Relaxed structures: K0.5Na0.5NbO3/SrTiO3 on SrTiO3(001)

Each layer is strained to the substrate's lattice, and an alloy is one ordered cell. In a superlattice, the layers' middles were held while the interfaces relaxed.

A superlattice of the two layers (K5Na6Nb11O72Sr13Ti13), relaxed in r2SCAN:
120
Lattice="5.524 0 0 0 5.524 0 0 0 47.2962" pbc="T T T"
Ti 2.716 2.714 0.059
O 4.255 4.036 0.116
Nb 5.501 5.48 0.073
O 0.103 0.152 2.004
Na 5.449 2.638 2.008
O 2.627 2.691 1.994
K 2.781 5.471 1.953
O 4.309 3.998 3.822
O 4.016 1.27 3.968
Nb 2.712 2.682 3.965
O 1.545 4.327 3.987
Nb 5.51 5.431 4.013
O 1.189 1.582 4.165
K 2.737 0.013 5.987
Na 5.442 2.726 6
O 2.907 2.848 5.982
O 5.433 5.398 5.979
O 1.23 1.532 7.807
Nb 0 0 7.973
O 4.02 1.258 7.973
Nb 2.762 2.762 7.973
O 1.504 4.266 7.972
O 4.294 3.992 8.139
O 0.087 0.139 9.966
Na 0.032 2.73 9.966
O 2.622 2.676 9.966
K 2.788 5.498 9.966
O 4.294 3.992 11.793
Nb 0 0 11.959
O 4.02 1.258 11.959
Nb 2.762 2.762 11.959
O 1.504 4.266 11.959
O 1.23 1.532 12.125
K 2.736 0.026 13.952
O 2.902 2.848 13.952
Na 5.492 2.794 13.952
O 5.437 5.385 13.952
O 1.204 1.574 15.76
Nb 2.746 2.693 15.946
O 1.522 4.306 15.948
O 4.026 1.289 15.956
Nb 0.009 5.457 15.955
O 4.285 4.02 16.119
O 0.099 0.169 17.943
Na 0.08 2.704 17.884
O 2.578 2.672 17.94
K 2.809 5.478 17.925
O 4.387 3.886 19.697
Nb 2.857 2.802 19.936
Nb 0.052 0.057 19.955
O 3.902 1.118 19.969
O 1.602 4.337 20.014
O 1.185 1.559 20.146
O 2.943 2.845 21.883
O 5.373 5.368 21.887
Sr 2.773 0.054 22.047
Na 0.038 2.872 22.083
O 1.351 1.377 23.725
O 1.399 4.149 23.836
Ti 0.015 0.08 23.878
O 4.104 1.333 23.934
Ti 2.779 2.847 23.889
O 4.125 4.13 24.033
O 0.132 0.048 25.819
Sr 2.764 0.031 25.836
O 2.63 2.699 25.823
Sr 5.523 2.796 25.799
O 4.183 1.417 27.707
O 4.124 4.176 27.662
Ti 5.511 0.013 27.777
Ti 2.748 2.766 27.779
O 1.364 4.122 27.842
O 1.419 1.356 27.894
O 2.89 2.781 29.728
Sr 5.523 2.763 29.726
Sr 2.757 5.519 29.733
O 5.401 5.511 29.727
O 1.38 1.382 31.595
O 1.382 4.144 31.595
Ti 0 0 31.683
Ti 2.762 2.762 31.683
O 4.142 1.38 31.771
O 4.144 4.142 31.771
O 0.124 0 33.635
Sr 2.764 0 33.635
O 2.638 2.762 33.635
Sr 5.522 2.762 33.635
O 4.142 1.38 35.498
O 4.144 4.142 35.498
Ti 0 0 35.586
Ti 2.762 2.762 35.586
O 1.38 1.382 35.675
O 1.382 4.144 35.675
Sr 2.76 0 37.538
O 5.4 0 37.538
Sr 0.002 2.762 37.538
O 2.886 2.762 37.538
O 1.37 1.388 39.387
O 1.39 4.152 39.413
Ti 0 0.007 39.478
Ti 2.763 2.763 39.501
O 4.134 1.367 39.563
O 4.155 4.133 39.585
O 0.124 0.032 41.438
Sr 2.762 0.003 41.433
O 2.645 2.727 41.435
Sr 5.522 2.763 41.435
O 4.175 1.405 43.337
O 4.122 4.171 43.266
Ti 2.755 2.76 43.419
O 1.357 4.117 43.434
Ti 5.518 5.514 43.364
O 1.41 1.353 43.505
Sr 5.508 2.746 45.325
O 2.891 2.831 45.336
Sr 2.754 5.515 45.308
O 5.415 5.456 45.337
O 1.368 1.436 47.112
O 1.484 4.2 47.198
O 4.11 1.335 47.257
